Tetragonal KBaSF from first principles

This crystal was built from NaBaTeF (P4/nmm; itself a constructed crystal) by replacing Te by S, then replacing Na by K.

Method
Structure relaxed by r2SCAN in our DFT code. Also run on that structure: the hybrid HSE06 (VASP). Relaxed separately: PBEsol (our DFT code) and the machine-learned potential PET-MAD-S 1.6.

Computing times, on virtual CPUs of a shared AMD EPYC server
Method | k-points | One run
r2SCAN (our DFT code) | 5×5×2 | 25 s on 1 CPU
PBEsol (our DFT code) | 5×5×2 | 17 s on 1 CPU
r2SCAN+D4 (our DFT code) | 5×5×2 | 40 s on 1 CPU
CAM-B3LYP (VASP) | 3×3×1 | not given
HSE06 (VASP) | 3×3×1 | not given
HSE06+BSE (VASP) | 6×6×3 | not given
PET-MAD-S 1.6 | n/a | under 1 s on 1 CPU
One run is the wall time to compute the 8-atom cell from scratch, at fixed geometry with those k-points, plus any analysis of its bands, orbitals and charges, which differs between methods. The time of a method with +BSE in its name includes its semilocal bands and screening, but not the run whose gap it borrows.

The formation energy's elemental references include the S8 molecule.

Properties
Property | r2SCAN | HSE06 | PBEsol | PET-MAD-S 1.6
Band gap (eV) | 3.05 | 3.77 | 2.66 | n/a
Formation energy (eV/atom) | −2.539 | n/a | −2.288 | −2.581
Volume per atom (Å³) | 25.59 | n/a | 24.70 | 25.74
Mean static permittivity | 13.6 | n/a | n/a | n/a
Bulk modulus (GPa) | n/a | n/a | 36 | 35
Harmonic-mean electron mass (m_e) | 0.886 | n/a | 0.878 | n/a

In r2SCAN the gap is nearly direct; the valence edge is mainly S p; the conduction edge is mainly K d and Ba d. CAM-B3LYP typically makes a semiconductor's gap 2.5 eV too wide. The hybrid CAM-B3LYP in the program VASP disagrees on the band gap, giving 6.64 eV. All-electron PBEsol in the program FLEUR disagrees on the harmonic-mean electron mass, giving 0.521 m_e. Excitons were added by the Bethe-Salpeter equation (HSE06+BSE, in VASP), on PBEsol bands moved rigidly to the gap of HSE06. In tests, such excitons' binding energies lay up to 35% above those of published calculations. The ions are held still. In a polar crystal their screening weakens the real binding, at times severalfold if it is well under 1 eV. The equation's k-mesh and limited bands can put its refractive index 5% off, or 10% near the absorption edge. HSE06's gap is often 1 to 3 eV too narrow in a wide-gap crystal, and about 1 eV in a thin film, which puts the excitons too low by as much, and an index up to 15% too high. In HSE06+BSE, the lowest direct exciton's binding energy is 0.67 eV, the lowest bright exciton's energy is 3.12 eV and the mean refractive index at 589 nm is 2.14. The binding energy counts from the smallest direct gap, and that exciton is bright.

Stability
At 0 K, r2SCAN finds no imaginary vibration at the zone centre.

Structure
The crystal is tetragonal (P4/nmm). Its primitive cell in fractional coordinates:
a, b, c = 4.467, 4.467, 10.257 Å; α, β, γ = 90°, 90°, 90°
F 0 0 0.5
F 0.5 0.5 0.5
K 0 0 0
K 0.5 0.5 0
S 0.5 0 0.7942
S 0 0.5 0.2058
Ba 0.5 0 0.3605
Ba 0 0.5 0.6395

Ba has 4 F at 2.65 and 4 S at 3.54 Å.